Relaxed structures from a DFT study of an adlayer of CH2CHCHCH2 on Ru(10-15)

They can include metastable forms and reference structures, such as a clean host or a free molecule. Learned potentials proposed many of the starting structures, and made any amorphous part.

A slab (C4H6Ru80), relaxed in rev-vdW-DF2 with the first 40 atoms held:
90
Lattice="12.5651 0 0 -1.1695 10.7792 0 0 0 25" pbc="T T F"
Ru 6.883 0.747 6
Ru 6.591 3.442 6
Ru 6.299 6.136 6
Ru 6.006 8.831 6
Ru 0.308 0.034 6.134
Ru 0.016 2.728 6.134
Ru -0.276 5.423 6.134
Ru -0.569 8.118 6.134
Ru 4.544 1.856 6.803
Ru 4.252 4.551 6.803
Ru 3.96 7.246 6.803
Ru 3.667 9.941 6.803
Ru 10.535 1.143 6.937
Ru 10.242 3.838 6.937
Ru 9.95 6.533 6.937
Ru 9.657 9.227 6.937
Ru 2.498 0.271 7.607
Ru 2.205 2.966 7.607
Ru 1.913 5.661 7.607
Ru 1.621 8.355 7.607
Ru 8.196 2.252 7.741
Ru 7.903 4.947 7.741
Ru 7.611 7.642 7.741
Ru 7.318 10.337 7.741
Ru 0.159 1.381 8.411
Ru -0.134 4.075 8.411
Ru -0.426 6.77 8.411
Ru -0.718 9.465 8.411
Ru 6.149 0.667 8.544
Ru 5.857 3.362 8.544
Ru 5.564 6.057 8.544
Ru 5.272 8.752 8.544
Ru 10.385 2.49 9.214
Ru 10.092 5.185 9.214
Ru 9.8 7.88 9.214
Ru 9.508 10.574 9.214
Ru 3.81 1.777 9.348
Ru 3.518 4.471 9.348
Ru 3.225 7.166 9.348
Ru 2.933 9.861 9.348
Ru 8.346 0.906 10.018
Ru 8.055 3.604 10.015
Ru 7.763 6.296 10.011
Ru 7.466 8.99 10.014
Ru 1.761 0.192 10.111
Ru 1.477 2.887 10.114
Ru 1.184 5.579 10.113
Ru 0.883 8.275 10.109
Ru 6.001 2.018 10.77
Ru 5.71 4.707 10.787
Ru 5.412 7.406 10.793
Ru 5.122 10.105 10.776
Ru 11.969 1.299 10.934
Ru 11.677 3.994 10.935
Ru 11.386 6.687 10.933
Ru 11.091 9.381 10.933
Ru 3.919 0.426 11.622
Ru 3.038 8.498 11.611
Ru 9.623 2.407 11.745
Ru 3.645 3.106 11.655
Ru 9.336 5.101 11.745
Ru 3.348 5.82 11.662
Ru 9.039 7.798 11.746
Ru 8.739 10.493 11.748
Ru 1.577 1.532 12.325
Ru 1.285 4.228 12.329
Ru 0.996 6.922 12.324
Ru 0.698 9.615 12.321
Ru 7.558 0.829 12.461
Ru 7.258 3.527 12.468
Ru 6.96 6.22 12.47
Ru 6.702 8.907 12.456
Ru 11.888 2.652 13.079
Ru 11.596 5.348 13.078
Ru 11.302 8.041 13.077
Ru 11.01 10.736 13.079
Ru 5.034 4.65 13.218
Ru 5.28 1.944 13.286
Ru 4.732 7.303 13.26
Ru 4.388 10.011 13.268
C 4.36 8.774 15.116
C 5.23 0.48 15.309
C 4.913 10.098 15.323
C 5.707 1.838 15.393
H 5.035 7.935 15.404
H 3.315 8.601 15.399
H 4.157 0.312 15.454
H 5.978 10.221 15.541
H 6.768 1.983 15.624
H 5.048 2.56 15.888

A slab (C4H6Ru80), relaxed in rev-vdW-DF2 with the first 40 atoms held:
90
Lattice="12.5651 0 0 -1.1695 10.7792 0 0 0 25" pbc="T T F"
Ru 6.883 0.747 6
Ru 6.591 3.442 6
Ru 6.299 6.136 6
Ru 6.006 8.831 6
Ru 0.308 0.034 6.134
Ru 0.016 2.728 6.134
Ru -0.276 5.423 6.134
Ru -0.569 8.118 6.134
Ru 4.544 1.856 6.803
Ru 4.252 4.551 6.803
Ru 3.96 7.246 6.803
Ru 3.667 9.941 6.803
Ru 10.535 1.143 6.937
Ru 10.242 3.838 6.937
Ru 9.95 6.533 6.937
Ru 9.657 9.227 6.937
Ru 2.498 0.271 7.607
Ru 2.205 2.966 7.607
Ru 1.913 5.661 7.607
Ru 1.621 8.355 7.607
Ru 8.196 2.252 7.741
Ru 7.903 4.947 7.741
Ru 7.611 7.642 7.741
Ru 7.318 10.337 7.741
Ru 0.159 1.381 8.411
Ru -0.134 4.075 8.411
Ru -0.426 6.77 8.411
Ru -0.718 9.465 8.411
Ru 6.149 0.667 8.544
Ru 5.857 3.362 8.544
Ru 5.564 6.057 8.544
Ru 5.272 8.752 8.544
Ru 10.385 2.49 9.214
Ru 10.092 5.185 9.214
Ru 9.8 7.88 9.214
Ru 9.508 10.574 9.214
Ru 3.81 1.777 9.348
Ru 3.518 4.471 9.348
Ru 3.225 7.166 9.348
Ru 2.933 9.861 9.348
Ru 8.35 0.903 10.007
Ru 8.056 3.601 10.01
Ru 7.763 6.297 10.007
Ru 7.473 8.99 10.011
Ru 1.769 0.19 10.115
Ru 1.474 2.887 10.112
Ru 1.179 5.581 10.12
Ru 0.889 8.273 10.123
Ru 6.004 2.017 10.795
Ru 5.711 4.711 10.793
Ru 5.417 7.405 10.794
Ru 5.125 10.099 10.794
Ru 11.689 4.001 10.936
Ru 11.091 9.389 10.941
Ru 11.977 1.291 10.951
Ru 11.386 6.688 10.953
Ru 3.933 0.421 11.642
Ru 3.642 3.118 11.643
Ru 3.341 5.819 11.645
Ru 3.048 8.51 11.646
Ru 9.632 2.412 11.713
Ru 9.34 5.107 11.718
Ru 9.044 7.798 11.737
Ru 8.752 10.494 11.732
Ru 1.623 1.533 12.317
Ru 1.293 4.219 12.325
Ru 0.984 6.92 12.338
Ru 0.693 9.627 12.33
Ru 7.55 0.822 12.47
Ru 7.256 3.516 12.471
Ru 6.964 6.211 12.47
Ru 6.67 8.905 12.472
Ru 11.915 2.634 13.13
Ru 11.625 5.353 13.141
Ru 11.288 8.074 13.088
Ru 11.035 10.753 13.126
Ru 5.328 1.941 13.231
Ru 5.032 4.637 13.227
Ru 4.736 7.33 13.229
Ru 4.447 10.026 13.231
H 9.923 2.523 14.973
C 11.011 2.633 15.041
H 9.694 5.066 15.03
C 11.849 1.453 15.059
C 10.784 5.165 15.098
H 11.312 0.498 15.228
C 11.559 3.957 15.197
H 0.244 1.51 15.579
H 0.005 4.031 15.607
H 11.116 6.023 15.694

A slab (C4H6Ru80), relaxed in rev-vdW-DF2 with the first 40 atoms held:
90
Lattice="12.5651 0 0 -1.1695 10.7792 0 0 0 25" pbc="T T F"
Ru 6.883 0.747 6
Ru 6.591 3.442 6
Ru 6.299 6.136 6
Ru 6.006 8.831 6
Ru 0.308 0.034 6.134
Ru 0.016 2.728 6.134
Ru -0.276 5.423 6.134
Ru -0.569 8.118 6.134
Ru 4.544 1.856 6.803
Ru 4.252 4.551 6.803
Ru 3.96 7.246 6.803
Ru 3.667 9.941 6.803
Ru 10.535 1.143 6.937
Ru 10.242 3.838 6.937
Ru 9.95 6.533 6.937
Ru 9.657 9.227 6.937
Ru 2.498 0.271 7.607
Ru 2.205 2.966 7.607
Ru 1.913 5.661 7.607
Ru 1.621 8.355 7.607
Ru 8.196 2.252 7.741
Ru 7.903 4.947 7.741
Ru 7.611 7.642 7.741
Ru 7.318 10.337 7.741
Ru 0.159 1.381 8.411
Ru -0.134 4.075 8.411
Ru -0.426 6.77 8.411
Ru -0.718 9.465 8.411
Ru 6.149 0.667 8.544
Ru 5.857 3.362 8.544
Ru 5.564 6.057 8.544
Ru 5.272 8.752 8.544
Ru 10.385 2.49 9.214
Ru 10.092 5.185 9.214
Ru 9.8 7.88 9.214
Ru 9.508 10.574 9.214
Ru 3.81 1.777 9.348
Ru 3.518 4.471 9.348
Ru 3.225 7.166 9.348
Ru 2.933 9.861 9.348
Ru 8.347 0.902 10.009
Ru 8.055 3.602 10.009
Ru 7.765 6.299 10.011
Ru 7.472 8.989 10.011
Ru 1.765 0.19 10.12
Ru 1.473 2.88 10.115
Ru 1.184 5.578 10.116
Ru 0.889 8.271 10.119
Ru 6.004 2.013 10.794
Ru 5.708 4.708 10.794
Ru 5.421 7.406 10.795
Ru 5.126 10.099 10.797
Ru 11.975 1.303 10.922
Ru 11.681 4.011 10.938
Ru 11.384 6.681 10.946
Ru 11.091 9.387 10.959
Ru 3.925 0.424 11.646
Ru 3.636 3.122 11.648
Ru 3.342 5.816 11.645
Ru 3.052 8.511 11.644
Ru 9.626 2.406 11.705
Ru 9.334 5.099 11.728
Ru 9.049 7.796 11.741
Ru 8.761 10.496 11.721
Ru 1.581 1.521 12.325
Ru 1.315 4.226 12.313
Ru 0.987 6.915 12.329
Ru 0.702 9.615 12.329
Ru 7.548 0.82 12.473
Ru 7.256 3.514 12.471
Ru 6.965 6.206 12.471
Ru 6.676 8.904 12.473
Ru 11.877 2.668 13.13
Ru 11.619 5.345 13.127
Ru 11.314 8.016 13.093
Ru 11.049 10.741 13.142
Ru 5.324 1.942 13.229
Ru 5.03 4.637 13.232
Ru 4.738 7.33 13.23
Ru 4.448 10.025 13.231
H 10.206 1.355 14.941
C 11.27 3.823 14.979
C 11.293 1.322 15.068
H 10.179 3.829 15.077
C 11.886 0.022 15.255
C 11.96 2.581 15.259
H 11.761 4.731 15.385
H 10.033 9.994 15.537
H 0.413 2.594 15.66
H -0.874 10.757 15.756

A slab (C4H6Ru80), relaxed in rev-vdW-DF2 with the first 40 atoms held:
90
Lattice="12.5651 0 0 -1.1695 10.7792 0 0 0 25" pbc="T T F"
Ru 6.883 0.747 6
Ru 6.591 3.442 6
Ru 6.299 6.136 6
Ru 6.006 8.831 6
Ru 0.308 0.034 6.134
Ru 0.016 2.728 6.134
Ru -0.276 5.423 6.134
Ru -0.569 8.118 6.134
Ru 4.544 1.856 6.803
Ru 4.252 4.551 6.803
Ru 3.96 7.246 6.803
Ru 3.667 9.941 6.803
Ru 10.535 1.143 6.937
Ru 10.242 3.838 6.937
Ru 9.95 6.533 6.937
Ru 9.657 9.227 6.937
Ru 2.498 0.271 7.607
Ru 2.205 2.966 7.607
Ru 1.913 5.661 7.607
Ru 1.621 8.355 7.607
Ru 8.196 2.252 7.741
Ru 7.903 4.947 7.741
Ru 7.611 7.642 7.741
Ru 7.318 10.337 7.741
Ru 0.159 1.381 8.411
Ru -0.134 4.075 8.411
Ru -0.426 6.77 8.411
Ru -0.718 9.465 8.411
Ru 6.149 0.667 8.544
Ru 5.857 3.362 8.544
Ru 5.564 6.057 8.544
Ru 5.272 8.752 8.544
Ru 10.385 2.49 9.214
Ru 10.092 5.185 9.214
Ru 9.8 7.88 9.214
Ru 9.508 10.574 9.214
Ru 3.81 1.777 9.348
Ru 3.518 4.471 9.348
Ru 3.225 7.166 9.348
Ru 2.933 9.861 9.348
Ru 8.349 0.904 10.011
Ru 8.054 3.597 10.009
Ru 7.763 6.296 10.009
Ru 7.472 8.994 10.011
Ru 1.766 0.187 10.119
Ru 1.473 2.884 10.12
Ru 1.181 5.574 10.115
Ru 0.892 8.273 10.116
Ru 6.003 2.015 10.797
Ru 5.712 4.707 10.794
Ru 5.416 7.403 10.794
Ru 5.128 10.101 10.795
Ru 11.682 3.998 10.921
Ru 11.389 6.706 10.938
Ru 11.091 9.376 10.946
Ru 11.967 1.303 10.959
Ru 3.929 0.427 11.644
Ru 3.633 3.119 11.646
Ru 3.343 5.816 11.648
Ru 3.049 8.511 11.645
Ru 9.638 2.412 11.721
Ru 9.333 5.1 11.706
Ru 9.041 7.794 11.728
Ru 8.757 10.491 11.741
Ru 1.579 1.53 12.329
Ru 1.288 4.216 12.326
Ru 1.023 6.921 12.313
Ru 0.695 9.61 12.329
Ru 7.553 0.819 12.473
Ru 7.255 3.515 12.473
Ru 6.963 6.209 12.471
Ru 6.673 8.901 12.471
Ru 11.926 2.658 13.142
Ru 11.584 5.364 13.13
Ru 11.327 8.04 13.127
Ru 11.021 10.71 13.093
Ru 5.325 1.94 13.232
Ru 5.032 4.637 13.229
Ru 4.737 7.332 13.232
Ru 4.446 10.025 13.23
H 9.916 4.054 14.944
C 10.98 6.524 14.976
C 11.004 4.023 15.069
H 9.889 6.531 15.079
C 11.599 2.724 15.256
C 11.671 5.281 15.257
H 11.474 7.431 15.381
H 10.919 1.915 15.542
H 0.124 5.295 15.657
H 0.011 2.684 15.754

A slab (C4H6Ru80), relaxed in rev-vdW-DF2 with the first 40 atoms held:
90
Lattice="12.5651 0 0 -1.1695 10.7792 0 0 0 25" pbc="T T F"
Ru 6.883 0.747 6
Ru 6.591 3.442 6
Ru 6.299 6.136 6
Ru 6.006 8.831 6
Ru 0.308 0.034 6.134
Ru 0.016 2.728 6.134
Ru -0.276 5.423 6.134
Ru -0.569 8.118 6.134
Ru 4.544 1.856 6.803
Ru 4.252 4.551 6.803
Ru 3.96 7.246 6.803
Ru 3.667 9.941 6.803
Ru 10.535 1.143 6.937
Ru 10.242 3.838 6.937
Ru 9.95 6.533 6.937
Ru 9.657 9.227 6.937
Ru 2.498 0.271 7.607
Ru 2.205 2.966 7.607
Ru 1.913 5.661 7.607
Ru 1.621 8.355 7.607
Ru 8.196 2.252 7.741
Ru 7.903 4.947 7.741
Ru 7.611 7.642 7.741
Ru 7.318 10.337 7.741
Ru 0.159 1.381 8.411
Ru -0.134 4.075 8.411
Ru -0.426 6.77 8.411
Ru -0.718 9.465 8.411
Ru 6.149 0.667 8.544
Ru 5.857 3.362 8.544
Ru 5.564 6.057 8.544
Ru 5.272 8.752 8.544
Ru 10.385 2.49 9.214
Ru 10.092 5.185 9.214
Ru 9.8 7.88 9.214
Ru 9.508 10.574 9.214
Ru 3.81 1.777 9.348
Ru 3.518 4.471 9.348
Ru 3.225 7.166 9.348
Ru 2.933 9.861 9.348
Ru 8.348 0.904 10.007
Ru 8.053 3.6 10.004
Ru 7.763 6.298 10.008
Ru 7.471 8.991 10.009
Ru 1.769 0.194 10.12
Ru 1.475 2.884 10.115
Ru 1.182 5.583 10.115
Ru 0.891 8.273 10.12
Ru 6.004 2.015 10.795
Ru 5.712 4.71 10.794
Ru 5.417 7.405 10.794
Ru 5.125 10.101 10.795
Ru 11.972 1.301 10.939
Ru 11.692 3.995 10.946
Ru 11.387 6.687 10.94
Ru 11.088 9.382 10.942
Ru 3.925 0.425 11.647
Ru 3.641 3.117 11.643
Ru 3.347 5.82 11.645
Ru 3.047 8.511 11.646
Ru 9.628 2.406 11.718
Ru 9.336 5.103 11.719
Ru 9.042 7.794 11.735
Ru 8.748 10.495 11.735
Ru 1.584 1.536 12.324
Ru 1.337 4.235 12.308
Ru 0.998 6.922 12.325
Ru 0.693 9.617 12.326
Ru 7.549 0.82 12.47
Ru 7.259 3.516 12.471
Ru 6.964 6.21 12.47
Ru 6.671 8.905 12.471
Ru 11.916 2.644 13.138
Ru 11.623 5.361 13.14
Ru 11.29 8.048 13.086
Ru 10.997 10.73 13.085
Ru 5.327 1.941 13.231
Ru 5.033 4.636 13.228
Ru 4.737 7.332 13.231
Ru 4.442 10.025 13.231
C 11.165 2.354 15.14
C 10.84 5.437 15.149
H 10.12 2.679 15.162
H 9.887 4.9 15.169
C -0.343 3.293 15.286
C -0.495 4.737 15.286
H 11.324 1.336 15.512
H 10.785 6.461 15.532
H 0.64 2.924 15.594
H 0.391 5.302 15.591

A slab (C8H12Ru80), relaxed in rev-vdW-DF2 with the first 40 atoms held:
100
Lattice="12.5651 0 0 -1.1695 10.7792 0 0 0 25" pbc="T T F"
Ru 6.883 0.747 6
Ru 6.591 3.442 6
Ru 6.299 6.136 6
Ru 6.006 8.831 6
Ru 0.308 0.034 6.134
Ru 0.016 2.728 6.134
Ru -0.276 5.423 6.134
Ru -0.569 8.118 6.134
Ru 4.544 1.856 6.803
Ru 4.252 4.551 6.803
Ru 3.96 7.246 6.803
Ru 3.667 9.941 6.803
Ru 10.535 1.143 6.937
Ru 10.242 3.838 6.937
Ru 9.95 6.533 6.937
Ru 9.657 9.227 6.937
Ru 2.498 0.271 7.607
Ru 2.205 2.966 7.607
Ru 1.913 5.661 7.607
Ru 1.621 8.355 7.607
Ru 8.196 2.252 7.741
Ru 7.903 4.947 7.741
Ru 7.611 7.642 7.741
Ru 7.318 10.337 7.741
Ru 0.159 1.381 8.411
Ru -0.134 4.075 8.411
Ru -0.426 6.77 8.411
Ru -0.718 9.465 8.411
Ru 6.149 0.667 8.544
Ru 5.857 3.362 8.544
Ru 5.564 6.057 8.544
Ru 5.272 8.752 8.544
Ru 10.385 2.49 9.214
Ru 10.092 5.185 9.214
Ru 9.8 7.88 9.214
Ru 9.508 10.574 9.214
Ru 3.81 1.777 9.348
Ru 3.518 4.471 9.348
Ru 3.225 7.166 9.348
Ru 2.933 9.861 9.348
Ru 8.345 0.903 10.014
Ru 8.054 3.601 10.02
Ru 7.762 6.3 10.014
Ru 7.473 8.99 10.014
Ru 1.76 0.19 10.112
Ru 1.468 2.888 10.11
Ru 1.181 5.581 10.122
Ru 0.891 8.272 10.124
Ru 6.002 2.021 10.775
Ru 5.712 4.714 10.765
Ru 5.419 7.401 10.784
Ru 5.122 10.101 10.791
Ru 11.979 1.289 10.949
Ru 11.692 4.002 10.935
Ru 11.094 9.386 10.938
Ru 11.388 6.688 10.953
Ru 3.92 0.411 11.608
Ru 3.637 3.118 11.618
Ru 9.618 2.412 11.721
Ru 9.335 5.104 11.721
Ru 3.354 5.804 11.654
Ru 9.043 7.795 11.741
Ru 3.055 8.514 11.659
Ru 8.747 10.495 11.736
Ru 1.623 1.53 12.316
Ru 1.295 4.216 12.328
Ru 0.983 6.919 12.345
Ru 0.695 9.624 12.333
Ru 7.578 0.824 12.456
Ru 7.262 3.525 12.462
Ru 6.965 6.221 12.469
Ru 6.666 8.916 12.472
Ru 11.916 2.63 13.129
Ru 11.628 5.349 13.141
Ru 11.29 8.071 13.085
Ru 11.035 10.749 13.121
Ru 4.741 7.346 13.217
Ru 5.27 1.924 13.275
Ru 4.991 4.639 13.287
Ru 4.443 10.001 13.259
H 9.928 2.503 14.966
C 11.015 2.621 15.039
H 9.689 5.055 15.02
C 5.218 0.691 15.121
C 11.861 1.447 15.056
C 10.778 5.156 15.096
H 11.329 0.486 15.218
C 11.555 3.949 15.197
C 5.763 2.018 15.339
C 4.907 3.175 15.312
H 4.17 0.513 15.39
H 3.833 3 15.437
C 5.371 4.537 15.405
H 4.722 10.633 15.415
H 0.252 1.508 15.582
H 6.824 2.144 15.572
H -0.001 4.028 15.611
H 6.425 4.692 15.657
H 11.107 6.012 15.695
H 4.696 5.253 15.886

A slab (C8H12Ru80), relaxed in rev-vdW-DF2 with the first 40 atoms held:
100
Lattice="12.5651 0 0 -1.1695 10.7792 0 0 0 25" pbc="T T F"
Ru 6.883 0.747 6
Ru 6.591 3.442 6
Ru 6.299 6.136 6
Ru 6.006 8.831 6
Ru 0.308 0.034 6.134
Ru 0.016 2.728 6.134
Ru -0.276 5.423 6.134
Ru -0.569 8.118 6.134
Ru 4.544 1.856 6.803
Ru 4.252 4.551 6.803
Ru 3.96 7.246 6.803
Ru 3.667 9.941 6.803
Ru 10.535 1.143 6.937
Ru 10.242 3.838 6.937
Ru 9.95 6.533 6.937
Ru 9.657 9.227 6.937
Ru 2.498 0.271 7.607
Ru 2.205 2.966 7.607
Ru 1.913 5.661 7.607
Ru 1.621 8.355 7.607
Ru 8.196 2.252 7.741
Ru 7.903 4.947 7.741
Ru 7.611 7.642 7.741
Ru 7.318 10.337 7.741
Ru 0.159 1.381 8.411
Ru -0.134 4.075 8.411
Ru -0.426 6.77 8.411
Ru -0.718 9.465 8.411
Ru 6.149 0.667 8.544
Ru 5.857 3.362 8.544
Ru 5.564 6.057 8.544
Ru 5.272 8.752 8.544
Ru 10.385 2.49 9.214
Ru 10.092 5.185 9.214
Ru 9.8 7.88 9.214
Ru 9.508 10.574 9.214
Ru 3.81 1.777 9.348
Ru 3.518 4.471 9.348
Ru 3.225 7.166 9.348
Ru 2.933 9.861 9.348
Ru 8.35 0.907 10.014
Ru 8.056 3.601 10.014
Ru 7.758 6.296 10.014
Ru 7.472 8.989 10.021
Ru 1.77 0.191 10.118
Ru 1.475 2.886 10.113
Ru 1.172 5.581 10.116
Ru 0.882 8.273 10.121
Ru 6.005 2.014 10.786
Ru 5.708 4.714 10.79
Ru 5.416 7.409 10.774
Ru 5.127 10.103 10.768
Ru 11.693 3.999 10.934
Ru 11.387 6.684 10.95
Ru 11.093 9.389 10.938
Ru 11.98 1.292 10.95
Ru 3.944 0.408 11.65
Ru 3.33 5.807 11.609
Ru 3.043 8.509 11.62
Ru 9.631 2.41 11.717
Ru 3.649 3.123 11.656
Ru 9.336 5.108 11.722
Ru 9.032 7.797 11.745
Ru 8.746 10.492 11.736
Ru 1.625 1.533 12.323
Ru 1.295 4.217 12.327
Ru 0.981 6.919 12.338
Ru 0.693 9.626 12.334
Ru 7.551 0.834 12.469
Ru 7.252 3.526 12.472
Ru 6.994 6.213 12.457
Ru 6.68 8.916 12.463
Ru 11.919 2.632 13.128
Ru 11.626 5.349 13.139
Ru 11.286 8.072 13.085
Ru 11.035 10.749 13.123
Ru 5.333 1.954 13.218
Ru 5.027 4.61 13.258
Ru 4.679 7.315 13.269
Ru 4.406 10.027 13.287
H 9.92 2.517 14.961
C 11.008 2.624 15.036
H 9.702 5.065 15.033
C 11.843 1.443 15.053
C 10.792 5.159 15.101
C 4.642 6.079 15.115
H 11.302 0.487 15.21
C 11.56 3.946 15.196
C 5.195 7.403 15.327
C 4.343 8.564 15.31
H 5.315 5.239 15.403
H 3.596 5.907 15.394
H 3.27 8.395 15.449
C 4.817 9.923 15.399
H 6.26 7.525 15.547
H 0.235 1.495 15.58
H 0.007 4.015 15.606
H 5.876 10.071 15.636
H 11.132 6.012 15.698
H 4.152 10.643 15.889

A slab (C8H12Ru80), relaxed in rev-vdW-DF2 with the first 40 atoms held:
100
Lattice="12.5651 0 0 -1.1695 10.7792 0 0 0 25" pbc="T T F"
Ru 6.883 0.747 6
Ru 6.591 3.442 6
Ru 6.299 6.136 6
Ru 6.006 8.831 6
Ru 0.308 0.034 6.134
Ru 0.016 2.728 6.134
Ru -0.276 5.423 6.134
Ru -0.569 8.118 6.134
Ru 4.544 1.856 6.803
Ru 4.252 4.551 6.803
Ru 3.96 7.246 6.803
Ru 3.667 9.941 6.803
Ru 10.535 1.143 6.937
Ru 10.242 3.838 6.937
Ru 9.95 6.533 6.937
Ru 9.657 9.227 6.937
Ru 2.498 0.271 7.607
Ru 2.205 2.966 7.607
Ru 1.913 5.661 7.607
Ru 1.621 8.355 7.607
Ru 8.196 2.252 7.741
Ru 7.903 4.947 7.741
Ru 7.611 7.642 7.741
Ru 7.318 10.337 7.741
Ru 0.159 1.381 8.411
Ru -0.134 4.075 8.411
Ru -0.426 6.77 8.411
Ru -0.718 9.465 8.411
Ru 6.149 0.667 8.544
Ru 5.857 3.362 8.544
Ru 5.564 6.057 8.544
Ru 5.272 8.752 8.544
Ru 10.385 2.49 9.214
Ru 10.092 5.185 9.214
Ru 9.8 7.88 9.214
Ru 9.508 10.574 9.214
Ru 3.81 1.777 9.348
Ru 3.518 4.471 9.348
Ru 3.225 7.166 9.348
Ru 2.933 9.861 9.348
Ru 8.348 0.904 10.018
Ru 8.056 3.604 10.017
Ru 7.762 6.297 10.01
Ru 7.469 8.988 10.017
Ru 1.763 0.191 10.114
Ru 1.475 2.888 10.114
Ru 1.181 5.58 10.12
Ru 0.881 8.273 10.12
Ru 6.005 2.02 10.766
Ru 5.713 4.708 10.784
Ru 5.414 7.406 10.791
Ru 5.124 10.104 10.776
Ru 11.693 4.002 10.935
Ru 11.389 6.686 10.949
Ru 11.092 9.387 10.939
Ru 11.979 1.292 10.95
Ru 3.928 0.421 11.617
Ru 3.038 8.498 11.611
Ru 9.626 2.41 11.718
Ru 3.654 3.103 11.653
Ru 9.34 5.104 11.72
Ru 3.348 5.823 11.659
Ru 9.039 7.797 11.742
Ru 8.74 10.494 11.739
Ru 1.625 1.534 12.32
Ru 1.292 4.218 12.33
Ru 0.986 6.92 12.341
Ru 0.69 9.624 12.33
Ru 7.557 0.832 12.461
Ru 7.257 3.527 12.47
Ru 6.96 6.22 12.471
Ru 6.701 8.909 12.458
Ru 11.916 2.632 13.13
Ru 11.628 5.351 13.139
Ru 11.288 8.072 13.084
Ru 11.033 10.749 13.122
Ru 5.038 4.65 13.215
Ru 5.289 1.941 13.289
Ru 4.731 7.302 13.259
Ru 4.391 10.009 13.271
H 9.91 2.529 14.956
C 10.998 2.632 15.034
H 9.696 5.078 15.029
C 11.831 1.449 15.055
C 10.787 5.168 15.098
C 4.354 8.771 15.117
H 11.289 0.493 15.21
C 11.552 3.953 15.196
C 5.222 0.476 15.313
C 4.906 10.095 15.331
H 4.149 0.303 15.449
C 5.691 1.836 15.404
H 5.028 7.932 15.407
H 3.308 8.597 15.395
H 0.219 1.5 15.588
H 6.748 1.987 15.646
H -0.001 4.021 15.608
H 5.97 10.218 15.552
H 11.129 6.021 15.695
H 5.024 2.554 15.893

A slab (C8H12Ru80), relaxed in rev-vdW-DF2 with the first 40 atoms held:
100
Lattice="12.5651 0 0 -1.1695 10.7792 0 0 0 25" pbc="T T F"
Ru 6.883 0.747 6
Ru 6.591 3.442 6
Ru 6.299 6.136 6
Ru 6.006 8.831 6
Ru 0.308 0.034 6.134
Ru 0.016 2.728 6.134
Ru -0.276 5.423 6.134
Ru -0.569 8.118 6.134
Ru 4.544 1.856 6.803
Ru 4.252 4.551 6.803
Ru 3.96 7.246 6.803
Ru 3.667 9.941 6.803
Ru 10.535 1.143 6.937
Ru 10.242 3.838 6.937
Ru 9.95 6.533 6.937
Ru 9.657 9.227 6.937
Ru 2.498 0.271 7.607
Ru 2.205 2.966 7.607
Ru 1.913 5.661 7.607
Ru 1.621 8.355 7.607
Ru 8.196 2.252 7.741
Ru 7.903 4.947 7.741
Ru 7.611 7.642 7.741
Ru 7.318 10.337 7.741
Ru 0.159 1.381 8.411
Ru -0.134 4.075 8.411
Ru -0.426 6.77 8.411
Ru -0.718 9.465 8.411
Ru 6.149 0.667 8.544
Ru 5.857 3.362 8.544
Ru 5.564 6.057 8.544
Ru 5.272 8.752 8.544
Ru 10.385 2.49 9.214
Ru 10.092 5.185 9.214
Ru 9.8 7.88 9.214
Ru 9.508 10.574 9.214
Ru 3.81 1.777 9.348
Ru 3.518 4.471 9.348
Ru 3.225 7.166 9.348
Ru 2.933 9.861 9.348
Ru 8.349 0.904 10.01
Ru 8.052 3.601 10.016
Ru 7.761 6.298 10.018
Ru 7.473 8.993 10.018
Ru 1.77 0.189 10.117
Ru 1.466 2.887 10.11
Ru 1.173 5.581 10.118
Ru 0.89 8.274 10.125
Ru 6 2.019 10.792
Ru 5.709 4.716 10.773
Ru 5.418 7.408 10.767
Ru 5.127 10.096 10.785
Ru 11.981 1.29 10.948
Ru 11.691 4 10.935
Ru 11.094 9.389 10.94
Ru 11.388 6.687 10.951
Ru 3.631 3.108 11.608
Ru 3.336 5.819 11.619
Ru 3.94 0.428 11.656
Ru 9.625 2.414 11.718
Ru 9.329 5.107 11.725
Ru 9.039 7.796 11.74
Ru 3.06 8.497 11.653
Ru 8.751 10.492 11.735
Ru 1.627 1.532 12.32
Ru 1.292 4.215 12.325
Ru 0.984 6.92 12.342
Ru 0.692 9.626 12.338
Ru 7.546 0.834 12.471
Ru 7.285 3.518 12.457
Ru 6.973 6.22 12.461
Ru 6.672 8.917 12.47
Ru 11.914 2.631 13.126
Ru 11.625 5.35 13.14
Ru 11.29 8.072 13.086
Ru 11.037 10.751 13.122
Ru 4.452 10.041 13.218
Ru 5.324 1.918 13.261
Ru 4.975 4.623 13.27
Ru 4.694 7.336 13.285
H 9.913 2.518 14.953
C 11.001 2.626 15.032
H 9.692 5.064 15.024
C 11.836 1.444 15.052
C 4.937 3.396 15.121
C 10.781 5.161 15.098
H 11.294 0.488 15.21
C 11.551 3.949 15.196
C 5.487 4.722 15.329
C 4.634 5.882 15.31
H 5.611 2.557 15.412
H 3.892 3.222 15.401
H 3.56 5.712 15.448
C 5.104 7.242 15.397
H 0.226 1.496 15.583
H -0.006 4.019 15.614
H 6.551 4.847 15.553
H 6.163 7.394 15.633
H 11.115 6.014 15.698
H 4.438 7.961 15.886
